Relaxed structures: Im-3m W(110) on P21/m ZrTe3(001)

13 cells of W(110) on 4 of ZrTe3(001), with [3-31] along [1-10]; the film is strained by +3.7% and −1.2% in the plane and −0.7% along its normal. The learned potential PET-MAD placed the film on the substrate, for up to three pairs of terminations. DFT then relaxed up to 6 Å on each side of the interface, with the rest of the substrate held and the rest of the film rigid, and the same atoms of each slab alone.

The interface (Te48W78Zr16), relaxed in r2SCAN+rVV10:
142
Lattice="3.9717 5.9159 0 -11.915 5.9159 0 0 0 44.8" pbc="T T F"
Te -10.919 6.913 7.243
Te -6.947 6.913 7.243
Te -2.975 6.913 7.243
Te 0.996 6.913 7.243
Te -6.951 3.787 7.293
Te -2.98 3.787 7.293
Te 0.992 3.787 7.293
Te -6.951 9.702 7.293
Zr -0.992 2.375 8.96
Zr -8.935 8.291 8.96
Zr -4.963 8.291 8.96
Zr -0.992 8.291 8.96
Te -8.936 5.337 10.105
Te -4.964 5.337 10.105
Te -0.993 5.337 10.105
Te 2.979 5.337 10.105
Te -2.979 2.366 11.164
Te 0.993 2.366 11.164
Te -6.95 8.282 11.164
Te -2.979 8.283 11.164
Zr -6.95 5.329 12.3
Zr -2.979 5.329 12.3
Zr 0.993 5.329 12.3
Zr -6.95 11.245 12.3
Te -0.993 0.789 14.039
Te -4.965 3.914 13.966
Te -0.993 3.914 13.966
Te -8.936 6.705 14.039
Te -4.965 6.705 14.039
Te -0.993 6.705 14.039
Te -8.936 9.83 13.966
Te -4.965 9.83 13.966
Te -2.979 2.373 17.341
Te 0.993 2.372 17.341
Te -6.95 8.288 17.341
Te -2.979 8.288 17.341
Te -6.95 5.163 17.414
Te -2.979 5.163 17.414
Te 0.993 5.163 17.414
Te -6.95 11.079 17.414
Zr -4.965 3.748 19.08
Zr -0.993 3.748 19.08
Zr -8.936 9.664 19.08
Zr -4.965 9.664 19.08
Te -0.967 0.792 20.215
Te -8.929 6.735 20.248
Te -4.975 6.682 20.245
Te -1.018 6.71 20.214
Te -6.957 3.737 21.306
Te -3.037 3.732 21.272
Te 1.05 3.762 21.272
Te -6.944 9.669 21.307
Zr 0.993 6.708 22.319
Zr -2.976 6.615 22.39
Zr -6.95 6.707 22.369
Zr -10.928 6.804 22.398
Te -1.057 2.351 23.896
Te -0.934 5.148 23.893
Te -8.927 5.312 24.13
Te 3.106 5.314 24.109
Te -4.975 8.099 24.134
Te -1.123 8.099 24.106
Te -5.013 5.092 24.288
Te -8.894 8.318 24.289
W 1.421 2.803 26.645
W -3.419 4.692 26.646
W -0.687 5.121 26.649
W -11.144 5.983 26.584
W -8.326 6.49 26.605
W -5.589 6.921 26.606
W -2.771 7.428 26.581
W -4.971 9.664 26.552
W -1.314 2.374 26.65
W -6.199 4.214 26.668
W 2.022 5.531 26.662
W -0.051 7.881 26.662
W -7.715 9.198 26.668
W -0.237 1.223 28.792
W -5.117 3.075 28.792
W -2.366 3.536 28.815
W 0.367 3.959 28.815
W -7.266 5.336 28.787
W -4.493 5.817 28.782
W -1.763 6.273 28.791
W 0.986 6.705 28.821
W -9.422 7.594 28.782
W -6.649 8.076 28.787
W -3.901 8.525 28.769
W -8.799 10.336 28.792
W -6.042 10.802 28.769
W -1.305 2.379 31.021
W 1.439 2.829 31.018
W -6.191 4.209 31.011
W -3.439 4.666 31.018
W -0.696 5.116 31.021
W 2.051 5.562 31.021
W -11.084 6.015 31.011
W -8.331 6.477 31.01
W -5.584 6.934 31.01
W -2.831 7.396 31.011
W -0.08 7.849 31.021
W -7.724 9.202 31.011
W -4.972 9.664 31
W -0.236 1.245 33.231
W -5.124 3.065 33.231
W -2.375 3.52 33.231
W 0.375 3.975 33.231
W -7.263 5.34 33.231
W -4.513 5.795 33.231
W -1.764 6.25 33.231
W 0.986 6.705 33.231
W -9.401 7.616 33.231
W -6.652 8.071 33.231
W -3.902 8.526 33.231
W -8.79 10.346 33.231
W -6.041 10.801 33.231
W -1.304 2.381 35.443
W 1.446 2.837 35.443
W -6.192 4.202 35.443
W -3.442 4.657 35.443
W -0.693 5.112 35.443
W 2.057 5.567 35.443
W -11.08 6.022 35.443
W -8.33 6.477 35.443
W -5.581 6.932 35.443
W -2.831 7.387 35.443
W -0.082 7.842 35.443
W -7.719 9.208 35.443
W -4.97 9.663 35.443
W -0.233 1.241 37.574
W -5.121 3.061 37.574
W -2.372 3.516 37.574
W 0.378 3.971 37.574
W -7.26 5.336 37.574
W -4.51 5.791 37.574
W -1.761 6.246 37.574
W 0.989 6.701 37.574
W -9.398 7.612 37.574
W -6.649 8.067 37.574
W -3.899 8.522 37.574
W -8.787 10.342 37.574
W -6.038 10.797 37.574

The strained slab of Im-3m W(110) alone (W78), relaxed in r2SCAN+rVV10:
78
Lattice="3.9717 5.9159 0 -11.915 5.9159 0 0 0 24" pbc="T T F"
W -1.306 2.38 6.529
W 1.443 2.835 6.529
W -6.195 4.2 6.529
W -3.445 4.655 6.529
W -0.695 5.11 6.529
W 2.054 5.565 6.529
W -11.083 6.02 6.529
W -8.333 6.476 6.529
W -5.584 6.931 6.529
W -2.834 7.385 6.529
W -0.084 7.841 6.529
W -7.722 9.206 6.529
W -4.973 9.661 6.529
W -0.238 1.242 8.662
W -5.126 3.063 8.662
W -2.376 3.518 8.662
W 0.373 3.972 8.662
W -7.264 5.338 8.662
W -4.515 5.793 8.662
W -1.765 6.248 8.662
W 0.984 6.703 8.662
W -9.403 7.613 8.662
W -6.653 8.068 8.662
W -3.904 8.523 8.662
W -8.792 10.344 8.662
W -6.043 10.799 8.662
W -1.307 2.38 10.899
W 1.442 2.835 10.899
W -6.196 4.2 10.899
W -3.446 4.656 10.899
W -0.696 5.111 10.899
W 2.053 5.566 10.899
W -11.084 6.021 10.899
W -8.334 6.476 10.899
W -5.584 6.931 10.899
W -2.835 7.386 10.899
W -0.085 7.841 10.899
W -7.723 9.206 10.899
W -4.973 9.662 10.899
W -0.238 1.243 13.112
W -5.126 3.063 13.112
W -2.377 3.518 13.112
W 0.373 3.973 13.112
W -7.265 5.338 13.112
W -4.515 5.793 13.112
W -1.766 6.248 13.112
W 0.984 6.703 13.112
W -9.404 7.614 13.112
W -6.654 8.069 13.112
W -3.904 8.524 13.112
W -8.793 10.344 13.112
W -6.043 10.799 13.112
W -1.306 2.38 15.325
W 1.444 2.835 15.325
W -6.194 4.2 15.325
W -3.444 4.655 15.325
W -0.695 5.11 15.325
W 2.055 5.565 15.325
W -11.082 6.02 15.325
W -8.332 6.475 15.325
W -5.583 6.93 15.325
W -2.833 7.385 15.325
W -0.084 7.84 15.325
W -7.721 9.206 15.325
W -4.972 9.661 15.325
W -0.235 1.239 17.456
W -5.123 3.059 17.456
W -2.374 3.514 17.456
W 0.376 3.969 17.456
W -7.262 5.334 17.456
W -4.512 5.789 17.456
W -1.763 6.245 17.456
W 0.987 6.7 17.456
W -9.401 7.61 17.456
W -6.651 8.065 17.456
W -3.901 8.52 17.456
W -8.79 10.34 17.456
W -6.04 10.795 17.456
